Relaxed point defects in AlTiSrLaO6 (R3)

Each is one defect in a periodic cell, named by the atoms that it adds and removes. Nearby atoms may have rearranged, and its site needn't be the most stable one. Unless it was free, the lattice is the bulk crystal's, which may come from another functional.

One interstitial Ag atom (AgAl8La8O48Sr8Ti8, charge +1), loosely relaxed in r2SCAN:
81
Lattice="-5.4441 3.1431 8.8604 -5.4441 -3.1431 -8.8604 0 -6.2863 8.8604" pbc="T T T"
Sr -5.438 -3.163 -5.513
O -5.632 -4.662 -3.35
O -4.088 -2.333 -3.371
O -6.832 -2.123 -3.15
Ti -5.323 -3.096 -2.168
O -3.993 -4.046 -1.219
Sr -5.44 -6.272 -1.115
Sr -2.69 -1.548 -1.066
O -6.78 -3.847 -0.958
O -5.251 -1.6 -0.964
Sr -8.171 -1.462 -1
Al -5.446 -9.42 0.022
Al -5.413 0.006 0.019
Al -8.151 -4.703 0.072
O -5.62 -7.833 1.019
O -4.082 -5.518 1.032
O -8.326 -3.132 1.106
O -2.853 -3.129 1.054
O -6.789 -0.784 1.074
O -1.387 -0.731 1.082
O -6.823 -5.386 1.199
La -5.427 -3.143 1.158
O -9.547 -0.646 1.215
O -4.064 -0.61 1.208
Ti -5.467 -6.32 2.204
Ti -2.708 -1.53 2.198
Ti -8.153 -1.576 2.261
Sr -2.724 -5.161 3.055
O -1.12 -2.449 3.099
O -3.981 -7.265 3.152
O -6.779 -2.495 3.242
O -4.266 -2.323 3.227
Sr -8.15 -4.708 3.326
Sr -5.409 -0.004 3.345
O -6.757 -7.093 3.405
O -5.311 -4.782 3.417
O -9.457 -2.329 3.464
O -8.006 -0.059 3.47
O -2.598 -0.072 3.512
Al -8.15 -7.789 4.43
Al -10.816 -3.138 4.445
Al -5.5 -3.147 4.443
Al -8.147 1.543 4.438
Ag -2.732 -3.061 4.509
O -2.876 -6.26 5.442
O -8.33 -6.212 5.433
La -5.43 -6.251 5.539
O -6.864 -3.881 5.473
La -8.137 -1.601 5.53
O -5.548 -1.531 5.495
O -1.164 -4.082 5.574
O -9.516 -3.751 5.649
O -4.096 0.878 5.551
O -4.312 -3.977 5.722
O -6.846 0.928 5.657
La -2.654 -0.976 5.93
Ti -8.158 -4.69 6.637
Ti -2.713 -4.738 6.697
Ti -5.527 0.038 6.686
O -6.705 -5.62 7.631
O -1.315 -5.63 7.675
O -9.507 -5.499 7.833
Sr -5.431 -3.123 7.78
O -2.599 -3.127 7.796
O -6.808 -0.779 7.818
O -4.064 -0.821 7.777
O -4.004 -5.503 7.883
O -8.031 -3.19 7.864
O -5.368 1.551 7.897
Al -8.15 -1.583 8.852
La -8.14 -4.786 9.914
O -5.591 -4.705 9.894
O -4.041 -2.4 9.927
La -2.707 -4.715 9.961
O -6.768 -2.254 9.998
La -5.419 -0.022 9.965
Ti -5.378 -3.171 11.074
O -3.974 -4.078 12.048
O -6.739 -3.964 12.264
O -5.275 -1.626 12.271
La -5.44 -3.117 14.416

One interstitial Ag atom (AgAl8La8O48Sr8Ti8, charge +3), loosely relaxed in r2SCAN:
81
Lattice="-5.4441 3.1431 8.8604 -5.4441 -3.1431 -8.8604 0 -6.2863 8.8604" pbc="T T T"
Sr -5.431 -3.136 -5.54
Al -5.397 -6.246 -4.362
Al -2.75 -1.582 -4.412
O -6.725 -2.269 -3.419
O -5.548 -4.774 -3.279
O -3.928 -2.585 -3.332
Ti -5.441 -3.137 -2.226
Sr -8.078 -1.523 -1.182
O -5.378 -1.451 -1.216
Sr -5.455 -6.269 -1.115
O -6.863 -3.822 -1.108
Sr -2.719 -1.576 -1.117
O -4.168 -3.94 -0.983
Al -2.776 -4.724 -0.08
Al -5.445 -9.364 -0.026
Al -8.126 -4.73 -0.022
O -6.753 -5.468 1.004
O -9.409 -0.685 0.974
O -4.024 -0.727 1.023
O -8.144 -3.192 1.131
La -5.491 -3.179 1.107
O -2.847 -3.224 1.099
O -6.652 -0.934 1.094
O -1.243 -0.935 1.096
O -5.515 -7.927 1.16
O -3.982 -5.644 1.15
Ti -5.51 -6.315 2.212
Ag -1.388 -3.935 2.234
Ti -2.786 -1.436 2.198
Ti -8.089 -1.499 2.268
O -2.673 0.084 3.249
O -8.087 0.152 3.205
O -6.971 -6.975 3.282
Sr -8.162 -4.679 3.319
O -5.508 -4.622 3.266
O -4.13 -2.29 3.331
O -9.571 -2.214 3.325
Sr -5.45 -0.018 3.332
O -6.851 -2.327 3.437
O -4.249 -7.136 3.497
O -1.389 -2.389 3.452
Sr -3.188 -4.979 3.683
Al -8.171 -7.848 4.436
Al -5.481 -3.124 4.446
O -6.718 0.897 5.415
O -1.3 -4.09 5.508
O -6.746 -4.021 5.536
O -9.483 -3.857 5.465
O -5.523 -1.605 5.547
O -3.956 0.636 5.495
O -2.869 -6.379 5.648
O -8.235 -6.334 5.575
La -5.552 -6.3 5.603
O -4.111 -3.845 5.552
La -8.17 -1.595 5.55
La -2.755 -1.589 5.593
Ti -5.474 0.008 6.537
Ti -8.182 -4.705 6.647
Ti -2.748 -4.714 6.705
O -5.349 1.691 7.645
Sr -5.443 -3.108 7.727
O -2.649 -3.06 7.694
O -8.138 -3.045 7.688
O -6.879 -0.667 7.717
O -9.631 -5.355 7.75
O -4.165 -5.358 7.84
O -4.071 -0.816 7.768
O -6.871 -5.504 7.858
O -1.43 -5.52 7.861
Al -5.454 -6.278 8.853
La -4.971 0.336 9.578
O -6.777 -2.307 9.837
La -2.678 -4.662 9.919
O -5.54 -4.786 10.046
La -8.22 -4.695 9.953
O -3.988 -2.493 9.958
Ti -5.388 -3.265 11.089
O -6.943 -3.722 12.187
O -5.326 -1.472 12.176
O -4.184 -3.965 12.306
La -5.478 -3.103 14.42

One interstitial Ag atom (AgAl8La8O48Sr8Ti8, charge -1, atomic moments summing to 1.8 μB), loosely relaxed in r2SCAN:
81
Lattice="-5.4441 3.1431 8.8604 -5.4441 -3.1431 -8.8604 0 -6.2863 8.8604" pbc="T T T"
Sr -5.476 -3.151 -5.541
O -5.278 -4.637 -3.553
O -3.995 -2.321 -3.259
O -6.811 -2.219 -3.297
Ti -5.442 -3.097 -2.208
O -4.129 -4.135 -1.108
Sr -8.207 -1.593 -1.103
Sr -2.72 -1.559 -1.097
O -5.319 -1.588 -0.974
O -6.871 -3.741 -0.894
Sr -5.088 -6.492 -0.824
Al -2.718 -4.715 0.029
Al -8.206 -4.684 0.065
O -8.377 -3.095 1.033
O -2.86 -3.119 0.999
O -5.565 -7.855 1.08
La -5.452 -3.132 1.07
O -9.449 -0.564 1.143
O -4.025 -0.561 1.093
O -3.992 -5.544 1.198
O -6.753 -5.303 1.199
O -6.724 -0.822 1.156
O -1.257 -0.822 1.152
Ti -8.188 -1.6 2.227
Ti -2.727 -1.574 2.164
Ti -5.449 -6.279 2.293
O -9.647 -2.388 3.199
O -4.284 -2.328 3.22
Sr -5.545 0.088 3.24
O -4.119 -7.246 3.31
O -6.876 -7.052 3.315
Sr -8.197 -4.726 3.323
O -6.903 -2.581 3.286
O -1.43 -2.481 3.336
Sr -2.723 -4.69 3.362
O -2.705 0.071 3.351
O -5.347 -4.797 3.509
O -8.093 -0.063 3.471
Al -8.179 -7.788 4.418
Al -10.853 -3.156 4.39
Al -5.526 -3.177 4.412
Al -2.741 -7.84 4.455
La -3.325 -1.293 5.154
O -8.256 -6.229 5.435
O -2.888 -6.234 5.425
O -5.676 -1.508 5.352
O -1.17 -4.133 5.484
O -4.022 -3.667 5.55
O -4.091 0.903 5.515
La -5.406 -6.321 5.597
O -6.703 -3.958 5.622
O -9.423 -3.752 5.562
La -8.216 -1.536 5.565
O -6.79 1.033 5.576
Ti -8.114 -4.745 6.641
Ag -1.456 -2.245 6.558
Ti -2.74 -4.72 6.657
Ti -5.523 0.034 6.683
O -6.843 -5.696 7.728
O -9.601 -5.548 7.702
O -4.217 -5.479 7.687
O -4.108 -0.93 7.69
O -6.933 -0.821 7.71
O -1.388 -5.647 7.751
Sr -5.425 -3.131 7.763
O -5.374 1.512 7.945
O -8.061 -3.262 7.953
O -2.714 -3.25 8.086
Al -5.446 -6.281 8.856
Al -5.446 3.118 8.889
O -5.597 -4.675 9.876
La -8.131 -4.744 10.037
La -2.714 -4.712 9.997
O -4.052 -2.325 10.019
O -6.759 -2.139 10.007
La -5.454 0.006 9.986
Ti -5.449 -3.105 11.077
O -4.111 -4.011 12.131
O -6.909 -3.923 12.133
O -5.349 -1.608 12.274
La -5.447 -3.127 14.414

One interstitial Ag atom (AgAl8La8O48Sr8Ti8, charge +2, atomic moments summing to 0.9 μB), loosely relaxed in r2SCAN:
81
Lattice="-5.4441 3.1431 8.8604 -5.4441 -3.1431 -8.8604 0 -6.2863 8.8604" pbc="T T T"
Sr -5.442 -3.147 -5.541
Al -5.404 -6.251 -4.376
Al -2.749 -1.582 -4.413
O -6.729 -2.274 -3.424
O -5.507 -4.779 -3.261
O -3.93 -2.57 -3.332
Ti -5.434 -3.151 -2.224
Sr -8.08 -1.527 -1.179
O -5.379 -1.452 -1.208
Sr -5.452 -6.269 -1.118
O -6.865 -3.822 -1.112
Sr -2.72 -1.579 -1.105
O -4.167 -3.961 -1.011
Al -2.767 -4.721 -0.066
Al -5.444 -9.365 -0.026
Al -8.125 -4.729 -0.023
O -6.751 -5.465 1.002
O -9.402 -0.685 0.967
O -4.011 -0.702 1.025
O -3.99 -5.646 1.139
O -8.148 -3.191 1.129
La -5.465 -3.174 1.103
O -2.924 -3.184 1.059
O -6.646 -0.934 1.103
O -1.229 -0.948 1.093
O -5.521 -7.929 1.165
Ti -5.513 -6.315 2.209
Ag -1.376 -3.925 2.225
Ti -2.77 -1.47 2.201
Ti -8.089 -1.502 2.264
O -8.094 0.145 3.209
O -2.681 0.103 3.223
O -6.967 -6.964 3.289
Sr -8.169 -4.679 3.319
O -5.497 -4.616 3.26
O -4.149 -2.275 3.333
O -9.584 -2.223 3.308
Sr -5.438 -0.005 3.321
O -6.864 -2.332 3.447
O -4.251 -7.133 3.498
O -1.408 -2.303 3.521
Sr -3.173 -4.97 3.666
Al -5.483 -3.124 4.446
O -6.719 0.891 5.418
O -1.291 -4.084 5.522
O -6.732 -4.04 5.537
O -9.467 -3.837 5.472
O -4.1 -3.841 5.542
O -3.957 0.627 5.49
O -2.865 -6.375 5.645
O -8.244 -6.339 5.577
La -5.544 -6.305 5.601
La -8.191 -1.592 5.56
O -5.533 -1.61 5.556
La -2.738 -1.592 5.571
Ti -5.469 0.009 6.541
Ti -8.187 -4.694 6.647
Ti -2.746 -4.715 6.706
O -5.344 1.691 7.644
O -9.637 -5.349 7.749
Sr -5.449 -3.107 7.734
O -2.652 -3.059 7.694
O -8.147 -3.036 7.663
O -6.873 -0.662 7.733
O -4.173 -5.355 7.828
O -4.072 -0.816 7.771
O -6.876 -5.505 7.87
O -1.439 -5.522 7.871
Al -5.446 -6.273 8.864
La -4.987 0.321 9.594
O -6.793 -2.405 9.797
La -2.716 -4.682 9.946
La -8.188 -4.674 9.955
O -3.987 -2.48 9.955
O -5.52 -4.791 10.056
Ti -5.406 -3.223 11.082
O -6.951 -3.736 12.193
O -5.28 -1.524 12.24
O -4.186 -3.978 12.295
Al -2.734 -4.709 13.284
La -5.469 -3.099 14.388
